Relaxed structures: Pd(111) on LiTaO3(10−10) (lithium niobate structure)

The metal film is strained to fit the substrate, and the learned potential PET-MAD placed it. DFT then relaxed the substrate's upper half and the film's two nearest planes, with the rest of the film rigid.

The substrate's slab alone (24 Li, 72 O and 24 Ta atoms), relaxed in r2SCAN+rVV10:
120
Lattice="-3.5646 9.5902 0 -12.9007 -4.7951 0 0 0 28.4555" pbc="T T F"
O -6.363 -1.895 5.5
O -14.288 -0.325 5.5
O -8.145 2.9 5.5
O -16.07 4.471 5.5
Li -4.537 -1.643 6.149
Li -12.741 0.679 6.149
Li -6.319 3.152 6.149
Li -14.524 5.474 6.149
O -10.917 -2.257 6.429
O -5.072 1.772 6.428
O -12.699 2.538 6.429
O -6.854 6.567 6.428
O -9.426 0.166 6.499
O -2.361 0.91 6.499
O -11.209 4.961 6.499
O -4.143 5.705 6.499
Ta -0.813 -0.091 6.781
Ta -8.908 1.935 6.781
Ta -2.595 4.704 6.781
Ta -10.691 6.73 6.781
Ta -10.369 -1.19 7.727
Ta -3.961 1.321 7.727
Ta -12.152 3.605 7.727
Ta -5.743 6.116 7.727
O -8.408 -1.944 7.792
O -10.19 2.851 7.792
O -2.968 3.173 7.793
O -4.751 7.968 7.793
O -12.737 -3.861 8.012
O -4.291 -0.567 7.999
O -11.852 0.025 8
O -14.519 0.934 8.012
O -7.499 1.798 8.011
O -6.073 4.228 7.999
O -13.634 4.82 8
O -9.281 6.593 8.011
Li -7.583 -0.162 8.21
Li -1.18 2.362 8.211
Li -9.365 4.633 8.21
Li -2.962 7.157 8.211
O -10.741 -2.365 9.244
O -5.011 1.967 9.244
O -12.524 2.431 9.244
O -6.793 6.762 9.244
O -9.138 0.026 9.415
O -2.234 1.204 9.415
O -10.92 4.821 9.415
O -4.017 5.999 9.415
Ta -11.43 -4.249 9.463
Li -8.635 -3.21 9.463
Ta -4.98 -1.851 9.463
Li -2.185 -0.812 9.463
Ta -13.212 0.547 9.463
Li -10.417 1.586 9.463
Ta -6.762 2.944 9.463
Li -3.967 3.983 9.463
O -13.529 -1.327 9.662
O -6.443 -0.639 9.662
O -15.312 3.468 9.662
O -8.226 4.156 9.662
O -12.709 -3.586 10.748
Li -11.621 -1.556 10.655
Li -5.147 0.781 10.657
O -14.491 1.209 10.748
O -7.298 1.608 10.749
Li -13.405 3.238 10.656
Li -6.932 5.576 10.656
O -9.08 6.403 10.748
O -3.984 -0.785 10.822
O -11.762 0.39 10.821
O -5.766 4.011 10.821
O -13.544 5.184 10.822
Ta -8.058 -0.266 10.88
Ta -1.607 2.13 10.881
Ta -9.84 4.53 10.881
Ta -3.389 6.926 10.881
O -8.453 -2.15 11.056
O -10.235 2.646 11.057
O -3.137 3.298 11.056
O -4.919 8.094 11.056
O -13.642 -1.357 12.329
O -6.547 -0.691 12.329
O -9.202 0.368 12.344
O -2.059 0.904 12.346
O -15.424 3.44 12.328
O -8.33 4.105 12.329
O -10.984 5.163 12.345
O -3.842 5.7 12.345
O -10.871 -2.37 12.427
O -5.111 1.887 12.431
O -12.654 2.424 12.429
O -6.895 6.682 12.43
Ta -9.125 -3.371 12.496
Ta -10.909 1.424 12.497
Ta -4.444 3.785 12.496
Ta -6.225 8.58 12.497
Li -0.192 0.144 13.187
Li -8.282 2.169 13.161
Li -1.974 4.934 13.181
Li -10.07 6.961 13.178
Ta -12.224 -1.644 13.453
Ta -5.662 0.451 13.455
Ta -14.008 3.155 13.454
Ta -7.444 5.247 13.455
O -8.377 -2.289 13.757
O -10.162 2.505 13.759
O -3.17 3.459 13.757
O -4.953 8.249 13.759
O -4.079 -0.504 13.858
O -11.652 0.113 13.858
O -5.863 4.289 13.857
O -13.435 4.912 13.858
Li -8.445 -0.431 14.066
Li -2.014 2.007 14.065
Li -10.227 4.361 14.067
Li -3.791 6.798 14.068
O -12.971 -2.927 14.508
O -7.062 0.933 14.506
O -14.757 1.876 14.511
O -8.846 5.727 14.509

The substrate's slab alone (24 Li, 72 O and 24 Ta atoms), relaxed in r2SCAN+rVV10:
120
Lattice="-3.5646 9.5902 0 -12.9007 -4.7951 0 0 0 28.4555" pbc="T T F"
O -6.363 -1.895 5.5
O -14.288 -0.325 5.5
O -8.145 2.9 5.5
O -16.07 4.471 5.5
Li -4.537 -1.643 6.149
Li -12.741 0.679 6.149
Li -6.319 3.152 6.149
Li -14.524 5.474 6.149
O -10.917 -2.257 6.429
O -5.072 1.772 6.428
O -12.699 2.538 6.429
O -6.854 6.567 6.428
O -9.426 0.166 6.499
O -2.361 0.91 6.499
O -11.209 4.961 6.499
O -4.143 5.705 6.499
Ta -0.813 -0.091 6.781
Ta -8.908 1.935 6.781
Ta -2.595 4.704 6.781
Ta -10.691 6.73 6.781
Ta -10.369 -1.19 7.727
Ta -3.961 1.321 7.727
Ta -12.152 3.605 7.727
Ta -5.743 6.116 7.727
O -8.408 -1.944 7.792
O -10.19 2.851 7.792
O -2.968 3.173 7.793
O -4.751 7.968 7.793
O -12.737 -3.861 8.012
O -4.291 -0.567 7.999
O -11.852 0.025 8
O -14.519 0.934 8.012
O -7.499 1.798 8.011
O -6.073 4.228 7.999
O -13.634 4.82 8
O -9.281 6.593 8.011
Li -7.583 -0.162 8.21
Li -1.18 2.362 8.211
Li -9.365 4.633 8.21
Li -2.962 7.157 8.211
O -10.741 -2.365 9.244
O -5.011 1.967 9.244
O -12.524 2.431 9.244
O -6.793 6.762 9.244
O -9.138 0.026 9.415
O -2.234 1.204 9.415
O -10.92 4.821 9.415
O -4.017 5.999 9.415
Ta -11.43 -4.249 9.463
Li -8.635 -3.21 9.463
Ta -4.98 -1.851 9.463
Li -2.185 -0.812 9.463
Ta -13.212 0.547 9.463
Li -10.417 1.586 9.463
Ta -6.762 2.944 9.463
Li -3.967 3.983 9.463
O -13.529 -1.327 9.662
O -6.443 -0.639 9.662
O -15.312 3.468 9.662
O -8.226 4.156 9.662
Li -11.674 -1.57 10.706
Li -5.192 0.761 10.703
Li -13.457 3.225 10.706
Li -6.975 5.556 10.702
O -12.726 -3.632 10.765
O -3.986 -0.805 10.825
O -11.777 0.404 10.825
O -14.509 1.163 10.765
O -7.34 1.631 10.765
O -5.768 3.99 10.825
O -13.559 5.199 10.825
O -9.122 6.426 10.765
Ta -8.08 -0.275 10.891
Ta -1.63 2.123 10.891
Ta -9.862 4.52 10.891
Ta -3.412 6.918 10.891
O -8.395 -2.165 11.079
O -10.178 2.631 11.079
O -3.101 3.35 11.079
O -4.883 8.145 11.079
O -13.569 -1.419 12.306
O -6.535 -0.599 12.304
Li -0.165 -0.029 12.294
O -9.207 0.374 12.329
O -2.063 0.898 12.33
Li -8.379 2.31 12.291
O -15.351 3.377 12.306
O -8.317 4.196 12.304
Li -1.947 4.766 12.294
O -10.989 5.169 12.329
O -3.845 5.693 12.33
Li -10.161 7.105 12.291
Ta -9.159 -3.37 12.561
O -10.934 -2.487 12.559
Ta -10.941 1.425 12.56
O -5.217 1.925 12.55
O -12.716 2.308 12.559
Ta -4.467 3.762 12.56
O -6.999 6.72 12.55
Ta -6.249 8.557 12.56
Ta -12.238 -1.609 13.566
Ta -5.648 0.413 13.561
Ta -14.021 3.187 13.566
Ta -7.43 5.209 13.561
O -8.404 -2.233 13.729
O -10.186 2.562 13.729
O -3.15 3.403 13.729
O -4.932 8.198 13.729
O -4.016 -0.463 13.916
O -11.562 0.115 13.915
O -5.799 4.332 13.916
O -13.344 4.91 13.915
Li -8.424 -0.396 14.187
Li -1.971 1.998 14.19
Li -10.206 4.399 14.187
Li -3.753 6.793 14.191
O -13.037 -2.606 14.807
O -6.907 0.662 14.798
O -14.819 2.189 14.807
O -8.69 5.457 14.798

The strained film alone (88 Pd atoms), relaxed in r2SCAN+rVV10:
88
Lattice="-3.5646 9.5902 0 -12.9007 -4.7951 0 0 0 28.4555" pbc="T T F"
Pd -13.395 -2.308 17.052
Pd -10.725 -2.308 17.052
Pd -8.056 -2.308 17.052
Pd -12.284 0.09 17.052
Pd -9.614 0.09 17.052
Pd -6.945 0.09 17.052
Pd -4.275 0.09 17.052
Pd -1.606 0.09 17.052
Pd -13.843 2.487 17.052
Pd -11.173 2.487 17.052
Pd -8.503 2.487 17.052
Pd -5.834 2.487 17.052
Pd -3.164 2.487 17.052
Pd -15.401 4.885 17.052
Pd -12.732 4.885 17.052
Pd -10.062 4.885 17.052
Pd -7.392 4.885 17.052
Pd -4.723 4.885 17.052
Pd -2.053 4.885 17.052
Pd -8.951 7.283 17.052
Pd -6.281 7.283 17.052
Pd -3.612 7.283 17.052
Pd -12.154 -3.192 19.341
Pd -9.484 -3.192 19.341
Pd -13.712 -0.794 19.341
Pd -11.043 -0.794 19.341
Pd -8.373 -0.794 19.341
Pd -5.703 -0.794 19.341
Pd -3.034 -0.794 19.341
Pd -15.271 1.603 19.341
Pd -12.601 1.604 19.341
Pd -9.932 1.604 19.341
Pd -7.262 1.604 19.341
Pd -4.592 1.604 19.341
Pd -1.923 1.603 19.341
Pd -14.16 4.001 19.341
Pd -11.49 4.001 19.341
Pd -8.821 4.001 19.341
Pd -6.151 4.001 19.341
Pd -3.481 4.001 19.341
Pd -10.379 6.399 19.341
Pd -7.709 6.399 19.341
Pd -5.04 6.399 19.341
Pd -3.929 8.796 19.341
Pd -12.442 -1.668 21.604
Pd -9.773 -1.668 21.604
Pd -7.103 -1.668 21.604
Pd -14.001 0.73 21.604
Pd -11.331 0.73 21.604
Pd -8.662 0.73 21.604
Pd -5.992 0.73 21.604
Pd -3.322 0.73 21.604
Pd -0.653 0.73 21.604
Pd -15.559 3.127 21.604
Pd -12.89 3.127 21.604
Pd -10.22 3.127 21.604
Pd -7.551 3.127 21.604
Pd -4.881 3.127 21.604
Pd -2.211 3.127 21.604
Pd -14.448 5.525 21.604
Pd -11.779 5.525 21.604
Pd -9.109 5.525 21.604
Pd -6.439 5.525 21.604
Pd -3.77 5.525 21.604
Pd -7.998 7.922 21.604
Pd -5.328 7.922 21.604
Pd -13.703 -2.467 23.851
Pd -11.033 -2.467 23.851
Pd -8.363 -2.467 23.851
Pd -12.591 -0.07 23.851
Pd -9.922 -0.07 23.851
Pd -7.252 -0.07 23.851
Pd -4.583 -0.07 23.851
Pd -1.913 -0.07 23.851
Pd -14.15 2.328 23.851
Pd -11.48 2.328 23.851
Pd -8.811 2.328 23.851
Pd -6.141 2.328 23.851
Pd -3.471 2.328 23.851
Pd -15.709 4.726 23.851
Pd -13.039 4.726 23.851
Pd -10.369 4.726 23.851
Pd -7.7 4.726 23.851
Pd -5.03 4.726 23.851
Pd -2.36 4.726 23.851
Pd -9.258 7.123 23.851
Pd -6.589 7.123 23.851
Pd -3.919 7.123 23.851
